Relaxed surfaces of Ta2Ru3 (I4/mmm)

Miller indices refer to the conventional cell with roughly a = 3.2 Å, c = 15.7 Å. A slab's termination, or an adsorbate's site, needn't be the most stable one. Unless it was free, the lattice is the bulk crystal's, which may come from another functional.

A (110) slab (12 Ru and 8 Ta atoms), relaxed in r2SCAN:
20
Lattice="4.4758 0 0 -2.2379 7.794 0 0 0 21.6136" pbc="T T F"
Ta 2.238 1.583 7.405
Ta 0 6.211 7.405
Ru 0 0 7.648
Ru -0.001 3.027 7.647
Ru 2.239 4.767 7.647
Ru 2.238 0 9.648
Ru 2.238 2.93 9.6
Ru 0 4.864 9.6
Ta 0 1.614 9.692
Ta 2.238 6.18 9.692
Ta 2.238 1.614 11.922
Ta 0 6.18 11.922
Ru 0 0 11.965
Ru 0 2.93 12.014
Ru 2.238 4.864 12.014
Ru 2.238 0 13.966
Ru 2.237 3.027 13.966
Ru 0.001 4.767 13.966
Ta 0 1.583 14.209
Ta 2.238 6.211 14.209

A (110) slab with H added as an adsorbate (1 H, 24 Ru and 16 Ta atoms), relaxed in r2SCAN with the first 20 atoms held:
41
Lattice="2.2379 7.794 0 -8.9515 0 0 0 0 21.6136" pbc="T T F"
Ta -6.714 1.583 6.155
Ta -2.238 1.583 6.155
Ta -4.475 6.211 6.155
Ta 0 6.211 6.155
Ru -4.476 0 6.398
Ru 0 0 6.398
Ru -4.477 3.027 6.397
Ru -0.001 3.027 6.397
Ru -6.713 4.767 6.397
Ru -2.237 4.767 6.397
Ru -6.714 2.93 8.35
Ru -2.238 2.93 8.35
Ru -4.475 4.864 8.35
Ru 0 4.864 8.35
Ru -6.714 0 8.398
Ru -2.238 0 8.398
Ta -4.476 1.614 8.442
Ta 0 1.614 8.442
Ta -6.713 6.18 8.442
Ta -2.238 6.18 8.442
Ru -8.943 0.001 10.717
Ru -4.502 0.001 10.735
Ta -6.719 1.629 10.677
Ta -2.241 1.608 10.668
Ru -2.241 4.866 10.745
Ta -4.482 6.175 10.675
Ta -0.001 6.176 10.67
Ru -4.472 2.931 10.759
Ru -0.018 2.931 10.76
Ru -6.724 4.862 10.773
Ru -2.239 0.002 12.711
Ru -6.739 3.018 12.725
Ru -2.28 3.027 12.713
Ru -4.514 4.769 12.715
Ru -0.025 4.777 12.725
Ru -6.82 0 12.755
Ta -4.476 1.615 12.957
Ta -0.025 1.598 12.963
Ta -6.736 6.215 12.968
Ta -2.239 6.164 12.951
H -3.231 7.78 13.937

A (110) slab with H added as an adsorbate (1 H, 24 Ru and 16 Ta atoms), relaxed in r2SCAN with the first 20 atoms held:
41
Lattice="2.2379 7.794 0 -8.9515 0 0 0 0 21.6136" pbc="T T F"
Ta -6.714 1.583 6.155
Ta -2.238 1.583 6.155
Ta -4.475 6.211 6.155
Ta 0 6.211 6.155
Ru -4.476 0 6.398
Ru 0 0 6.398
Ru -4.477 3.027 6.397
Ru -0.001 3.027 6.397
Ru -6.713 4.767 6.397
Ru -2.237 4.767 6.397
Ru -6.714 2.93 8.35
Ru -2.238 2.93 8.35
Ru -4.475 4.864 8.35
Ru 0 4.864 8.35
Ru -6.714 0 8.398
Ru -2.238 0 8.398
Ta -4.476 1.614 8.442
Ta 0 1.614 8.442
Ta -6.713 6.18 8.442
Ta -2.238 6.18 8.442
Ta -6.718 1.612 10.669
Ta -2.243 1.585 10.672
Ru -4.474 2.927 10.724
Ru -2.223 4.842 10.741
Ta 0.001 6.15 10.689
Ta -4.48 6.194 10.667
Ru -6.714 7.79 10.705
Ru -2.251 7.785 10.706
Ru -0.029 2.928 10.797
Ru -6.72 4.856 10.76
Ru -2.259 0.003 12.703
Ru -6.742 3.004 12.696
Ru -2.262 3.015 12.706
Ru -4.487 4.75 12.683
Ru -4.495 7.778 12.718
Ru -0.04 4.822 12.832
Ta -4.492 1.587 12.94
Ta -0.014 1.569 12.958
Ta -6.705 6.192 12.968
Ta -2.254 6.182 12.954
H 0.9 5.27 14.194

A (110) slab with H added as an adsorbate (1 H, 24 Ru and 16 Ta atoms), relaxed in r2SCAN with the first 20 atoms held:
41
Lattice="2.2379 7.794 0 -8.9515 0 0 0 0 21.6136" pbc="T T F"
Ta -6.714 1.583 6.155
Ta -2.238 1.583 6.155
Ta -4.475 6.211 6.155
Ta 0 6.211 6.155
Ru -4.476 0 6.398
Ru 0 0 6.398
Ru -4.477 3.027 6.397
Ru -0.001 3.027 6.397
Ru -6.713 4.767 6.397
Ru -2.237 4.767 6.397
Ru -6.714 2.93 8.35
Ru -2.238 2.93 8.35
Ru -4.475 4.864 8.35
Ru 0 4.864 8.35
Ru -6.714 0 8.398
Ru -2.238 0 8.398
Ta -4.476 1.614 8.442
Ta 0 1.614 8.442
Ta -6.713 6.18 8.442
Ta -2.238 6.18 8.442
Ru -8.914 0 10.723
Ru -4.513 0 10.723
Ta -2.24 1.61 10.673
Ta -6.713 1.652 10.665
Ta -4.477 6.142 10.665
Ta 0.002 6.184 10.673
Ru -4.461 2.932 10.791
Ru -0.017 2.931 10.777
Ru -6.728 4.862 10.791
Ru -2.221 4.863 10.777
Ru -2.238 0 12.711
Ru -6.71 3.028 12.731
Ru -2.246 3.014 12.729
Ru -4.479 4.766 12.731
Ru 0.008 4.78 12.729
Ru -6.714 0 12.789
Ta -4.484 1.58 12.96
Ta 0.005 1.599 12.953
Ta -6.705 6.214 12.96
Ta -2.243 6.195 12.953
H -6.714 0 14.437
